Relaxed point defects in MgCa3Se4 (Cmmm)

Each is one defect in a periodic cell, named by the atoms that it adds and removes. Nearby atoms may have rearranged, and its site needn't be the most stable one. Unless it was free, the lattice is the bulk crystal's, which may come from another functional.

Mg in place of one Se atom (Ca18Mg7Se23, charge +4), loosely relaxed in r2SCAN+rVV10:
48
Lattice="-4.1009 5.8066 8.203 -4.1009 -5.8066 8.203 8.2019 0 8.203" pbc="T T T"
Ca 4.23 -0.017 4.325
Mg -0.163 0.039 4.495
Ca -1.724 -2.764 6.209
Se 1.958 -0.007 6.241
Ca -1.983 2.953 6.206
Se -1.971 0.047 6.328
Se 6.141 -0.017 6.431
Ca -4.056 0.022 8.249
Se -3.99 -3.318 8.267
Se 0.095 -2.892 8.319
Mg 0.077 0.032 8.307
Se 0.036 2.887 8.265
Se -4.018 3.084 8.335
Ca 3.969 -0.007 8.418
Mg 7.621 -0.254 8.605
Ca -1.956 -2.838 10.302
Se -1.882 -0.025 10.256
Ca -1.932 2.79 10.31
Ca 2.039 2.87 10.339
Ca 2.095 -2.931 10.366
Se 1.916 -0.027 10.415
Se 6.16 -0.068 10.574
Se -4.007 -3.097 12.302
Ca -3.944 -0.014 12.276
Se -3.941 3.126 12.302
Se 0.005 -2.932 12.352
Mg 0.048 0.023 12.353
Se 0.042 2.899 12.381
Se 4.128 2.995 12.397
Se 4.137 -3.104 12.484
Ca 4.038 0.001 12.469
Se -5.914 0.011 14.329
Se -1.8 -0.009 14.308
Mg 4.226 -4.727 14.355
Ca -2.016 -2.927 14.419
Ca -1.946 2.906 14.445
Ca 1.868 -2.776 14.485
Se 1.98 0.026 14.458
Ca 2.075 2.887 14.468
Ca -3.813 -0.007 16.278
Mg 0.045 0.023 16.38
Se -0.015 -2.817 16.547
Se 0.056 2.812 16.543
Se 2.096 -0.07 18.411
Ca 2.088 -2.994 18.53
Se -2.011 -0.019 18.498
Ca 2.085 2.826 18.592
Mg 0.089 -0.329 19.887

Mg in place of one Se atom (Ca18Mg7Se23, charge -2, atomic moments summing to 0.6 μB), loosely relaxed in r2SCAN+rVV10:
48
Lattice="-4.1009 5.8066 8.203 -4.1009 -5.8066 8.203 8.2019 0 8.203" pbc="T T T"
Mg 1.699 0.01 2.035
Ca 4 0 4.066
Mg 0.136 0.008 4.332
Se -1.901 -0.002 6.142
Ca -2.069 -2.933 6.152
Ca -2.063 2.925 6.151
Se 2.017 0.013 6.359
Se 0.008 -2.782 8.175
Ca -4.078 -0.004 8.182
Mg 0.054 0.003 8.243
Se 0.002 2.791 8.179
Ca 4.163 -0.004 8.264
Ca 2.02 -2.916 10.247
Se -1.92 0.007 10.244
Ca -2.04 -2.859 10.25
Se 1.939 -0.001 10.304
Se 6.219 -0.001 10.289
Ca -2.06 2.882 10.251
Ca 2.014 2.918 10.251
Se 4.085 -2.972 12.285
Se 0.008 -2.781 12.328
Ca -4.071 -0.004 12.271
Ca 4.116 -0.004 12.299
Se 0.002 2.785 12.324
Se -4.141 2.873 12.346
Se 4.087 2.963 12.286
Se -4.119 -2.885 12.352
Mg 0.025 0.002 12.357
Se -6.27 -0.006 14.14
Se 1.94 -0.004 14.347
Ca -2.053 2.921 14.347
Ca 2.036 2.885 14.345
Ca -2.049 -2.896 14.363
Ca 2.045 -2.888 14.353
Se -1.95 0.01 14.389
Se 4.062 -2.888 16.36
Se 0.002 -2.824 16.423
Ca -4.201 0.001 16.425
Mg 0.014 0.001 16.414
Se -0.002 2.822 16.415
Se 4.054 2.874 16.354
Se -1.898 0.002 18.447
Se 1.959 -0.002 18.4
Ca 2.084 -2.927 18.463
Ca 2.072 2.919 18.457
Mg 0.021 -0.001 20.414
Se -1.944 0 22.533
Mg 0.114 0.004 24.348

Mg in place of one Se atom (Ca18Mg7Se23, charge +3, atomic moments summing to 0.2 μB), loosely relaxed in r2SCAN+rVV10:
48
Lattice="-4.1009 5.8066 8.203 -4.1009 -5.8066 8.203 8.2019 0 8.203" pbc="T T T"
Mg 0.335 -0.751 2.044
Mg -0.12 0.211 4.795
Ca -1.993 -2.837 6.118
Se 2.007 0.02 6.234
Ca -2.01 2.984 6.168
Se -2.055 0.063 6.356
Se -4.06 -3.113 8.2
Se 0.028 -2.867 8.175
Se 0.073 2.864 8.177
Mg 0.086 -0.045 8.303
Ca 4.122 0.024 8.254
Se -3.992 3.345 8.316
Ca -2.001 -2.969 10.226
Ca 2.079 -2.898 10.248
Se -1.931 -0.121 10.232
Ca -1.807 2.629 10.233
Se 1.951 0.006 10.296
Ca 2.122 2.918 10.26
Se 6.169 0.023 10.384
Ca -4.005 -0.038 12.243
Se -3.973 3.282 12.183
Se -4.039 -3.059 12.302
Se 4.108 -2.991 12.345
Se 0.009 -2.882 12.26
Mg 0.081 -0.037 12.323
Se 0.064 2.856 12.306
Ca 4.053 0.025 12.381
Se 4.134 3.03 12.356
Se -6.074 0.072 14.223
Ca 2.026 -2.876 14.338
Se -1.866 0.023 14.258
Ca -1.979 2.923 14.349
Ca -1.957 -2.88 14.359
Se 1.964 0.025 14.411
Ca 2.078 2.926 14.378
Ca -3.913 0.004 16.254
Se 0.05 -2.804 16.421
Mg 0.024 0.008 16.389
Se 0.032 2.843 16.403
Ca 4.041 -0.084 16.464
Se -1.962 0.01 18.41
Ca 2.054 -2.911 18.484
Se 1.985 0.006 18.47
Ca 1.953 2.876 18.485
Mg -0.017 0.008 20.344
Ca -4.081 -0.011 20.493
Se -2.041 0.019 22.437
Mg 0.012 0.189 23.816

Mg in place of one Se atom (Ca18Mg7Se23, charge +1, atomic moments summing to 0.3 μB), loosely relaxed in r2SCAN+rVV10:
48
Lattice="-4.1009 5.8066 8.203 -4.1009 -5.8066 8.203 8.2019 0 8.203" pbc="T T T"
Mg 0.848 -0.396 1.992
Ca 4.006 -0.026 4.083
Mg -0.005 0.177 4.63
Ca -2.008 -2.863 6.097
Ca -2.044 2.96 6.168
Se -1.971 0.038 6.262
Se 1.997 0.006 6.318
Se -0.004 -2.875 8.192
Se 0.031 2.84 8.2
Mg 0.064 -0.052 8.296
Ca 4.174 0.01 8.269
Se -4.026 3.068 8.278
Ca -2.067 -3.024 10.221
Ca 2.059 -2.91 10.247
Se -1.907 -0.135 10.248
Se 1.968 -0.002 10.297
Se 6.353 0.025 10.322
Ca -1.886 2.646 10.271
Ca 2.082 2.914 10.262
Se -4.076 -2.963 12.338
Se 4.108 -2.966 12.296
Se -0.022 -2.875 12.273
Ca -4.033 0.005 12.258
Mg 0.054 -0.037 12.343
Ca 4.122 0.014 12.327
Se 0.043 2.827 12.33
Se -4.012 3.04 12.254
Se 4.124 2.994 12.315
Se -6.186 0.045 14.168
Ca 2.028 -2.86 14.317
Se -1.921 0.006 14.348
Ca -2.003 -2.884 14.38
Se 1.953 0.025 14.356
Ca -2.012 2.902 14.374
Ca 2.09 2.918 14.387
Se 4.097 -2.923 16.34
Ca -4.123 -0.015 16.348
Se 0.034 -2.82 16.422
Mg 0.014 0.013 16.401
Ca 4.079 0.022 16.423
Se 0.032 2.843 16.421
Se -1.992 0.001 18.43
Se 1.957 0.017 18.432
Ca 2.081 -2.888 18.463
Ca 2.063 2.918 18.472
Mg 0.002 0.014 20.375
Se -2.007 0.024 22.452
Mg 0.014 0.236 24.008

Mg in place of one Se atom (Ca18Mg7Se23, charge -1, atomic moments summing to 0.9 μB), loosely relaxed in r2SCAN+rVV10:
48
Lattice="-4.1009 5.8066 8.203 -4.1009 -5.8066 8.203 8.2019 0 8.203" pbc="T T T"
Mg 1.733 0.012 2.032
Mg -0.04 0.016 4.293
Ca -2.052 -2.926 6.16
Se -1.95 -0.001 6.161
Se 1.98 0.003 6.222
Ca -2.057 2.922 6.159
Se 0.024 -2.78 8.174
Mg 0.055 0.001 8.211
Ca 4.102 0.003 8.228
Se 0.022 2.787 8.174
Ca 2.039 -2.913 10.25
Ca -2.024 2.839 10.247
Ca -2.005 -2.822 10.255
Se -1.935 0.005 10.252
Se 1.936 -0.003 10.278
Se 6.203 -0.003 10.258
Ca 2.038 2.91 10.251
Se 4.099 -2.974 12.3
Se -4.111 -2.924 12.328
Se 0.027 -2.782 12.326
Ca -4.094 0.004 12.3
Mg 0.026 0.003 12.347
Ca 4.095 0.002 12.295
Se 0.021 2.787 12.32
Se -4.119 2.927 12.323
Se 4.099 2.975 12.299
Ca -2.037 -2.907 14.346
Se -6.261 -0.003 14.272
Ca -2.044 2.912 14.338
Ca 2.053 -2.891 14.361
Se -1.938 0.002 14.371
Se 1.951 -0.004 14.36
Ca 2.049 2.886 14.351
Se 4.088 -2.932 16.39
Se 0.004 -2.825 16.412
Ca -4.105 0.002 16.432
Mg 0.017 0.004 16.41
Ca 4.098 -0.003 16.403
Se 0.003 2.83 16.407
Se 4.076 2.918 16.382
Se -1.872 -0.001 18.449
Se 1.961 -0.003 18.437
Ca 2.065 -2.921 18.46
Ca 2.063 2.914 18.458
Ca -4.121 0 20.452
Mg 0.039 0.001 20.453
Se -1.965 -0.002 22.523
Mg -0.068 -0.008 24.404

One interstitial Mg atom (Ca36Mg13Se48, charge +2), relaxed in r2SCAN+rVV10:
97
Lattice="8.2019 -11.6131 0 8.2019 11.6131 0 8.2019 0 12.3044" pbc="T T T"
Mg 8.232 -11.577 0.034
Se 8.204 -8.772 0.005
Ca 8.119 -5.806 0.042
Se 4.1 -2.989 0.02
Se 8.141 -2.827 0.041
Ca 4.101 -0.037 0.015
Mg 8.171 0.035 0.02
Se 8.197 2.841 0.003
Se 4.1 2.956 0.009
Se 12.302 2.982 0
Ca 8.268 5.805 0.03
Se 8.259 8.784 0.037
Mg 12.282 -6.108 0.549
Ca 10.221 -2.906 2.045
Ca 14.383 -2.909 2.043
Se 10.146 -0.021 2.024
Se 14.457 -0.021 2.024
Ca 10.226 -8.763 2.075
Se 6.024 -5.817 2.062
Se 10.302 -5.827 2.116
Ca 6.12 -2.911 2.091
Se 1.943 -0.022 2.065
Se 6.258 -0.018 2.066
Ca 6.176 2.853 2.073
Ca 10.256 2.885 2.052
Ca 14.346 2.886 2.054
Se 6.088 5.786 2.105
Se 10.368 5.793 2.058
Ca 10.28 8.699 2.089
Se 12.304 -2.998 4.041
Mg 12.296 5.791 4.008
Se 12.304 -8.641 4.092
Ca 8.201 -5.836 4.101
Se 8.201 -2.853 4.102
Se 16.403 -2.856 4.102
Ca 4.102 -0.008 4.12
Mg 8.201 -0.026 4.101
Ca 12.3 -0.009 4.081
Mg 16.403 -0.026 4.101
Se 8.201 2.801 4.101
Se 16.404 2.798 4.101
Se 12.3 2.971 4.11
Ca 8.202 5.776 4.101
Mg 12.308 -5.822 4.193
Se 12.301 8.616 4.161
Se 10.379 -5.817 6.139
Se 14.236 -5.819 6.143
Ca 10.283 -2.912 6.111
Ca 14.324 -2.914 6.113
Se 10.144 -0.018 6.136
Se 14.46 -0.022 6.136
Ca 14.379 2.848 6.126
Ca 6.147 2.886 6.149
Ca 10.225 2.852 6.128
Ca 18.46 2.886 6.148
Se 10.316 5.786 6.098
Se 14.302 5.786 6.086
Ca 6.18 -2.906 6.158
Ca 18.424 -2.909 6.16
Se 6.256 -0.02 6.178
Se 18.349 -0.02 6.177
Mg 12.325 5.492 7.651
Se 12.303 -8.63 8.201
Mg 12.304 -5.814 8.207
Ca 16.335 -5.807 8.171
Se 12.303 -2.99 8.183
Se 8.262 -2.827 8.161
Se 16.345 -2.828 8.165
Mg 8.231 0.035 8.181
Ca 12.301 -0.039 8.187
Mg 16.373 0.036 8.168
Ca 20.504 0.045 8.216
Se 8.205 2.841 8.199
Se 16.4 2.841 8.197
Se 12.303 2.95 8.193
Ca 16.486 5.807 8.159
Se 12.301 8.574 8.281
Se 14.407 5.803 10.226
Mg 12.302 7.007 10.249
Ca 14.351 -8.674 10.254
Se 14.233 -5.794 10.253
Se 18.399 -5.81 10.277
Ca 10.291 -2.904 10.253
Ca 14.314 -2.904 10.254
Ca 18.185 -2.715 10.257
Se 10.147 0.001 10.253
Se 14.458 0.001 10.253
Se 18.33 0.062 10.256
Se 22.679 0.061 10.252
Ca 10.234 2.883 10.254
Ca 14.371 2.883 10.252
Ca 18.455 2.94 10.253
Se 18.574 5.819 10.253
Ca 14.621 8.897 10.25
Se 20.505 -3.05 12.227
Ca 20.505 0.044 12.291
Mg 20.502 5.799 12.299

One Se vacancy (Ca36Mg12Se47, charge +2), relaxed in r2SCAN+rVV10:
95
Lattice="8.2019 -11.6131 0 8.2019 11.6131 0 8.2019 0 12.3044" pbc="T T T"
Se 8.231 -8.864 0.034
Se 12.309 -2.956 0.002
Se 4.088 -2.911 0.026
Ca 12.282 0 0.005
Se 4.089 2.912 0.026
Se 12.309 2.957 0.002
Se 8.231 8.865 0.034
Ca 10.267 -8.542 2.053
Se 6.032 -5.808 2.053
Se 10.366 -5.762 2.053
Ca 6.164 -2.903 2.054
Ca 10.249 -2.881 2.053
Ca 14.347 -2.903 2.054
Se 6.217 0.001 2.054
Se 10.128 0.001 2.053
Se 14.561 0 2.053
Ca 6.164 2.904 2.053
Ca 10.249 2.882 2.053
Ca 14.347 2.904 2.053
Se 6.032 5.808 2.053
Se 10.366 5.764 2.053
Ca 10.267 8.543 2.053
Se 12.289 -8.702 4.079
Ca 8.192 -5.795 4.11
Mg 12.314 -5.768 4.115
Se 12.309 -2.955 4.104
Se 8.2 -2.82 4.109
Se 16.434 -2.748 4.073
Mg 8.231 0.001 4.121
Ca 12.283 0 4.103
Se 16.434 2.748 4.073
Se 8.2 2.822 4.109
Se 12.309 2.956 4.104
Ca 8.192 5.796 4.11
Mg 12.314 5.769 4.115
Se 12.289 8.703 4.079
Ca 4.306 0.001 4.27
Mg 16.143 0.001 4.358
Se 10.37 -5.809 6.135
Se 14.241 -5.806 6.145
Se 18.34 0 6.054
Se 10.37 5.81 6.135
Se 14.241 5.806 6.145
Ca 10.26 -8.704 6.151
Ca 14.364 -8.697 6.168
Ca 10.255 -2.906 6.159
Ca 14.348 -2.914 6.16
Se 6.319 0.001 6.217
Se 10.142 0 6.168
Se 14.385 0.001 6.231
Ca 10.255 2.906 6.159
Ca 14.348 2.915 6.16
Ca 10.26 8.704 6.151
Ca 14.364 8.698 6.168
Se 12.301 -8.636 8.198
Mg 12.294 -5.805 8.204
Ca 16.417 -5.806 8.206
Se 12.304 -2.977 8.214
Se 8.209 -2.825 8.22
Se 16.411 -2.824 8.189
Mg 8.227 0 8.197
Ca 12.25 0.001 8.224
Mg 16.427 0.001 8.212
Ca 20.454 0 8.185
Se 8.209 2.826 8.22
Se 16.411 2.825 8.189
Se 12.304 2.978 8.214
Mg 12.294 5.807 8.204
Ca 16.417 5.807 8.206
Se 12.301 8.637 8.198
Ca 14.349 -8.698 10.25
Ca 14.366 -2.916 10.243
Se 14.52 0.001 10.191
Se 18.343 0 10.24
Se 22.586 0 10.182
Ca 14.366 2.917 10.243
Ca 14.349 8.699 10.25
Se 14.24 -5.807 10.266
Se 18.573 -5.81 10.274
Ca 10.258 -2.908 10.259
Ca 18.456 -2.907 10.252
Ca 10.258 2.909 10.259
Ca 18.456 2.907 10.252
Se 14.24 5.808 10.265
Se 18.573 5.811 10.274
Se 10.14 0 10.358
Ca 12.51 0.001 12.141
Mg 24.343 0 12.055
Ca 16.394 -5.794 12.299
Mg 20.516 -5.771 12.296
Se 16.402 -2.82 12.302
Mg 16.442 0 12.286
Se 16.402 2.821 12.302
Ca 16.394 5.795 12.299
Mg 20.515 5.772 12.296

One Ca vacancy (Ca35Mg12Se48, charge -2), relaxed in r2SCAN+rVV10:
95
Lattice="8.2019 -11.6131 0 8.2019 11.6131 0 8.2019 0 12.3044" pbc="T T T"
Se 8.192 -8.772 0.001
Mg 4.101 -5.772 0
Ca 8.202 -5.806 0
Se 4.101 -3.119 0
Se 12.303 -3.002 0
Se 8.211 -2.841 0
Mg 0.093 0.001 -0.001
Mg 8.108 0 0
Ca 12.302 0 0.001
Se 8.211 2.841 0
Se 12.303 3.002 0
Se 4.101 3.119 0
Mg 4.101 5.772 0
Ca 8.202 5.807 0
Se 8.192 8.773 0
Ca 10.278 -8.744 2.018
Ca 6.126 -2.868 2.018
Se 10.17 0 2.04
Se 14.435 0 2.039
Ca 6.126 2.868 2.019
Ca 10.278 8.745 2.018
Se 6.055 -5.815 2.072
Se 10.349 -5.798 2.072
Ca 10.25 -2.898 2.057
Ca 14.355 -2.897 2.057
Se 1.835 0 2.129
Se 6.368 0 2.13
Ca 10.25 2.898 2.057
Ca 14.355 2.897 2.058
Se 6.055 5.815 2.072
Se 10.349 5.798 2.072
Ca 4.101 0 4.01
Se 12.302 -8.64 4.104
Ca 8.202 -5.806 4.107
Mg 12.303 -5.815 4.09
Se 12.302 -2.979 4.103
Se 8.2 -2.855 4.106
Se 16.405 -2.855 4.106
Mg 8.197 0 4.08
Ca 12.303 0 4.097
Mg 16.41 0 4.078
Se 8.201 2.855 4.106
Se 16.405 2.856 4.106
Se 12.302 2.979 4.103
Ca 8.201 5.806 4.107
Mg 12.303 5.815 4.09
Se 12.303 8.64 4.104
Se 10.145 0 6.138
Se 14.461 0 6.138
Se 10.374 -5.806 6.152
Se 14.232 -5.807 6.152
Ca 6.155 -2.9 6.151
Ca 10.249 -2.9 6.154
Ca 14.356 -2.901 6.154
Ca 18.451 -2.9 6.151
Se 6.259 0 6.167
Se 18.346 0 6.167
Ca 6.155 2.9 6.15
Ca 10.249 2.901 6.154
Ca 14.356 2.901 6.154
Ca 18.451 2.901 6.151
Se 10.374 5.807 6.152
Se 14.232 5.807 6.153
Se 12.303 -8.634 8.202
Mg 12.302 -5.798 8.215
Ca 16.404 -5.807 8.198
Se 12.303 -2.973 8.201
Se 8.203 -2.855 8.198
Se 16.402 -2.855 8.198
Mg 8.207 0 8.225
Mg 16.398 0 8.227
Ca 20.504 0 8.207
Se 8.203 2.855 8.198
Se 16.403 2.856 8.198
Se 12.302 2.973 8.2
Mg 12.302 5.799 8.215
Ca 16.404 5.807 8.198
Se 12.303 8.634 8.202
Ca 12.304 0 8.294
Ca 14.356 -8.715 10.247
Se 14.256 -5.815 10.232
Se 18.551 -5.798 10.232
Ca 18.452 -2.897 10.247
Se 10.036 0 10.174
Se 14.568 0 10.176
Ca 18.452 2.898 10.247
Se 14.256 5.815 10.232
Se 18.551 5.799 10.232
Ca 14.356 8.715 10.247
Ca 10.277 -2.868 10.286
Ca 14.328 -2.868 10.286
Se 18.373 0 10.266
Se 22.636 0 10.265
Ca 10.277 2.868 10.286
Ca 14.328 2.868 10.286

One Mg vacancy (Ca36Mg11Se48, charge -2), relaxed in r2SCAN+rVV10:
95
Lattice="8.2019 -11.6131 0 8.2019 11.6131 0 8.2019 0 12.3044" pbc="T T T"
Se 8.202 -8.609 0
Mg 4.101 -5.806 0
Ca 8.202 -5.777 0
Se 4.099 -2.981 0
Se 12.305 -2.982 0
Se 8.202 -2.815 0
Ca 3.994 0.001 0
Mg 8.202 0.001 0
Ca 12.41 0.001 0
Se 8.202 2.817 0
Se 4.099 2.983 0
Se 12.305 2.983 0
Mg 4.101 5.807 0
Ca 8.202 5.779 0
Se 8.202 8.611 0
Ca 10.214 -8.749 2.026
Ca 14.392 -2.862 2.026
Se 6.264 0.001 2.037
Se 10.14 0.001 2.038
Ca 14.392 2.864 2.026
Ca 10.214 8.75 2.026
Se 6.027 -5.803 2.061
Se 10.377 -5.802 2.061
Ca 6.139 -2.9 2.051
Ca 10.266 -2.9 2.051
Ca 6.139 2.901 2.051
Ca 10.266 2.901 2.051
Se 6.028 5.804 2.061
Se 10.377 5.804 2.061
Se 2.036 0.001 2.177
Se 14.366 0.001 2.179
Mg 16.403 0.001 4.004
Se 12.299 -8.618 4.104
Ca 8.202 -5.811 4.089
Mg 12.303 -5.805 4.095
Se 12.307 -2.993 4.104
Se 8.203 -2.839 4.095
Se 16.404 -2.849 4.119
Ca 4.116 0.001 4.123
Mg 8.202 0.001 4.084
Ca 12.287 0.001 4.125
Se 8.203 2.841 4.095
Se 16.404 2.851 4.119
Se 12.307 2.994 4.104
Ca 8.202 5.812 4.089
Mg 12.303 5.807 4.095
Se 12.299 8.62 4.104
Se 6.287 0.001 6.136
Se 10.118 0.001 6.136
Ca 10.256 -8.712 6.154
Se 10.354 -5.805 6.153
Se 14.252 -5.805 6.152
Ca 6.149 -2.9 6.151
Ca 10.256 -2.899 6.151
Ca 14.35 -2.9 6.154
Se 14.488 0.001 6.168
Se 18.319 0.001 6.169
Ca 6.149 2.902 6.151
Ca 10.256 2.901 6.151
Ca 14.35 2.901 6.154
Se 10.354 5.807 6.153
Se 14.252 5.807 6.153
Ca 10.256 8.713 6.154
Se 12.307 -8.618 8.201
Mg 12.303 -5.805 8.21
Ca 16.404 -5.811 8.216
Se 12.299 -2.993 8.201
Se 8.202 -2.849 8.186
Se 16.404 -2.839 8.21
Ca 12.319 0.001 8.18
Mg 16.404 0.001 8.221
Ca 20.49 0.001 8.182
Se 16.404 2.841 8.21
Se 8.203 2.851 8.186
Se 12.299 2.994 8.201
Mg 12.303 5.807 8.21
Ca 16.404 5.812 8.217
Se 12.308 8.62 8.201
Mg 8.203 0.001 8.301
Se 10.24 0.001 10.126
Se 22.57 0.001 10.127
Se 14.229 -5.802 10.244
Se 18.579 -5.803 10.244
Se 14.229 5.804 10.244
Se 18.579 5.804 10.244
Ca 14.392 -8.749 10.279
Ca 10.214 -2.863 10.279
Ca 14.34 -2.9 10.254
Ca 18.468 -2.9 10.254
Se 14.466 0.001 10.267
Se 18.342 0.001 10.268
Ca 10.214 2.864 10.279
Ca 14.34 2.901 10.254
Ca 18.468 2.901 10.254
Ca 14.392 8.75 10.279
